Relaxed structures from a DFT study of CH3NC(CH3)NCH2 adsorbed on Al/Rh-terminated RhAl(110)

They can include metastable forms and reference structures, such as a clean host or a free molecule. Learned potentials proposed many of the starting structures, and made any amorphous part.

A slab (Al32C4H8N2Rh32), relaxed in rev-vdW-DF2 with the first 32 atoms held:
78
Lattice="10.3569 0 0 -3.4523 9.7646 0 0 0 25" pbc="T T F"
Rh 0.863 1.221 6
Al 3.452 1.221 6
Rh 6.042 1.221 6
Al 8.631 1.221 6
Al 0 3.662 6
Rh 2.589 3.662 6
Al 5.178 3.662 6
Rh 7.768 3.662 6
Rh -0.863 6.103 6
Al 1.726 6.103 6
Rh 4.315 6.103 6
Al 6.905 6.103 6
Al -1.726 8.544 6
Rh 0.863 8.544 6
Al 3.452 8.544 6
Rh 6.042 8.544 6
Al 0 0 8.114
Rh 2.589 0 8.114
Al 5.178 0 8.114
Rh 7.768 0 8.114
Rh -0.863 2.441 8.114
Al 1.726 2.441 8.114
Rh 4.315 2.441 8.114
Al 6.905 2.441 8.114
Al -1.726 4.882 8.114
Rh 0.863 4.882 8.114
Al 3.452 4.882 8.114
Rh 6.042 4.882 8.114
Rh -2.589 7.324 8.114
Al 0 7.324 8.114
Rh 2.589 7.324 8.114
Al 5.179 7.324 8.114
Rh 0.84 1.228 10.201
Al 3.446 1.219 10.238
Rh 6.044 1.209 10.193
Al 8.63 1.229 10.248
Al 0.006 3.673 10.248
Rh 2.579 3.663 10.187
Al 5.168 3.661 10.233
Rh 7.788 3.661 10.177
Rh -0.851 6.097 10.175
Al 1.726 6.103 10.243
Rh 4.309 6.116 10.196
Al 6.9 6.106 10.226
Al -1.72 8.542 10.235
Rh 0.864 8.543 10.183
Rh 6.031 8.548 10.239
Al 3.456 8.547 10.271
Rh 2.588 0.011 12.241
Rh 4.277 2.443 12.248
Rh 6.017 4.897 12.216
Rh -2.569 7.29 12.213
Rh 2.568 7.321 12.25
Rh 7.718 0.121 12.281
Rh 9.399 2.461 12.338
Rh 0.855 4.884 12.26
Al 5.164 0.007 12.447
Al 1.685 2.435 12.426
Al 6.819 2.507 12.39
Al 3.438 4.879 12.418
Al 8.619 4.878 12.435
Al -0.013 7.332 12.43
Al -3.394 9.718 12.416
Al 5.147 7.327 12.602
N 9.138 0.147 13.983
C 9.389 1.562 14.302
N 5.381 7.702 14.542
H -0.024 1.698 14.852
H 8.556 2.001 14.874
H 5.364 5.648 14.909
C 5.628 8.929 14.94
C 5.445 6.585 15.482
H 6.399 6.558 16.03
H 4.608 6.619 16.2
C 5.941 9.295 16.356
H -3.328 9.446 16.462
H 8.91 0.483 16.614
H 5.625 8.522 17.062

A slab (Al32C4H8N2Rh32), relaxed in rev-vdW-DF2 with the first 32 atoms held:
78
Lattice="10.3569 0 0 -3.4523 9.7646 0 0 0 25" pbc="T T F"
Rh 0.863 1.221 6
Al 3.452 1.221 6
Rh 6.042 1.221 6
Al 8.631 1.221 6
Al 0 3.662 6
Rh 2.589 3.662 6
Al 5.178 3.662 6
Rh 7.768 3.662 6
Rh -0.863 6.103 6
Al 1.726 6.103 6
Rh 4.315 6.103 6
Al 6.905 6.103 6
Al -1.726 8.544 6
Rh 0.863 8.544 6
Al 3.452 8.544 6
Rh 6.042 8.544 6
Al 0 0 8.114
Rh 2.589 0 8.114
Al 5.178 0 8.114
Rh 7.768 0 8.114
Rh -0.863 2.441 8.114
Al 1.726 2.441 8.114
Rh 4.315 2.441 8.114
Al 6.905 2.441 8.114
Al -1.726 4.882 8.114
Rh 0.863 4.882 8.114
Al 3.452 4.882 8.114
Rh 6.042 4.882 8.114
Rh -2.589 7.324 8.114
Al 0 7.324 8.114
Rh 2.589 7.324 8.114
Al 5.179 7.324 8.114
Rh 0.871 1.215 10.184
Rh 6.016 1.233 10.196
Al 8.635 1.233 10.241
Rh 2.599 3.635 10.186
Al -0.009 3.66 10.23
Rh 7.757 3.68 10.201
Rh -0.867 6.111 10.185
Rh 4.311 6.095 10.195
Al -1.721 8.543 10.244
Rh 0.889 8.524 10.215
Al 3.457 8.547 10.245
Rh 6.045 8.549 10.176
Al 3.457 1.208 10.273
Al 5.179 3.658 10.258
Al 1.723 6.113 10.266
Al 6.906 6.105 10.262
Rh 7.783 0.033 12.233
Rh 0.824 4.854 12.231
Rh -0.847 2.451 12.254
Al 3.348 4.843 12.271
Rh 6.062 4.839 12.279
Rh -2.592 7.346 12.257
Rh 2.643 7.372 12.327
Al 5.202 7.373 12.345
Rh -0.868 9.743 12.258
Al 1.721 2.415 12.407
Rh 4.404 2.422 12.364
Al 6.972 2.432 12.426
Al 0.015 7.305 12.447
Al 1.734 9.753 12.415
Al 0.005 0.021 12.455
Al 8.612 4.895 12.464
N 4.326 5.194 13.865
C 3.941 6.6 14.128
N 4.289 2.975 14.464
H 4.749 7.167 14.635
C 4.374 4.224 14.848
H 3.045 6.692 14.762
H 3.68 1.079 15.081
C 4.307 1.902 15.451
H 5.332 1.508 15.574
C 4.497 4.655 16.282
H 4.88 5.681 16.335
H 3.925 2.219 16.433
H 5.173 3.996 16.839
H 3.515 4.635 16.783

A slab (Al32C4H8N2Rh32), relaxed in rev-vdW-DF2 with the first 32 atoms held:
78
Lattice="10.3569 0 0 -3.4523 9.7646 0 0 0 25" pbc="T T F"
Rh 0.863 1.221 6
Al 3.452 1.221 6
Rh 6.042 1.221 6
Al 8.631 1.221 6
Al 0 3.662 6
Rh 2.589 3.662 6
Al 5.178 3.662 6
Rh 7.768 3.662 6
Rh -0.863 6.103 6
Al 1.726 6.103 6
Rh 4.315 6.103 6
Al 6.905 6.103 6
Al -1.726 8.544 6
Rh 0.863 8.544 6
Al 3.452 8.544 6
Rh 6.042 8.544 6
Al 0 0 8.114
Rh 2.589 0 8.114
Al 5.178 0 8.114
Rh 7.768 0 8.114
Rh -0.863 2.441 8.114
Al 1.726 2.441 8.114
Rh 4.315 2.441 8.114
Al 6.905 2.441 8.114
Al -1.726 4.882 8.114
Rh 0.863 4.882 8.114
Al 3.452 4.882 8.114
Rh 6.042 4.882 8.114
Rh -2.589 7.324 8.114
Al 0 7.324 8.114
Rh 2.589 7.324 8.114
Al 5.179 7.324 8.114
Rh 6.02 1.24 10.185
Al 8.636 1.214 10.229
Rh 2.613 3.645 10.2
Al 0 3.666 10.241
Rh 7.764 3.668 10.177
Rh -0.863 6.101 10.18
Al 1.728 6.101 10.233
Rh 4.322 6.098 10.182
Al 6.907 6.107 10.237
Rh 0.854 8.539 10.184
Al 3.449 8.534 10.233
Rh 6.05 8.547 10.201
Rh 0.867 1.218 10.252
Al 3.456 1.22 10.253
Al 5.182 3.667 10.26
Al -1.724 8.551 10.269
Rh 9.421 2.476 12.229
Rh 0.883 4.89 12.238
Rh 2.595 7.296 12.25
Rh 7.767 7.303 12.242
Rh 4.292 9.753 12.216
Rh 4.36 2.385 12.349
Rh 6.054 4.897 12.252
Rh -0.723 9.735 12.272
Al 6.897 2.442 12.37
Al 1.697 2.486 12.393
Al -1.709 4.9 12.438
Al 3.462 4.883 12.409
Al 0.011 7.308 12.444
Al 5.168 7.317 12.437
Al 1.781 9.705 12.413
Al 6.855 9.734 12.507
N 1.915 1.276 13.935
C 0.611 0.7 14.334
N 3.924 2.284 14.457
H -0.01 1.417 14.899
C 2.861 1.648 14.879
H 5.388 3.685 14.949
H -2.716 9.552 14.942
C 4.918 2.799 15.396
H 5.716 2.052 15.565
C 2.579 1.318 16.313
H 2.289 0.26 16.388
H 4.483 3.088 16.364
H 1.725 1.908 16.682
H 3.44 1.489 16.964
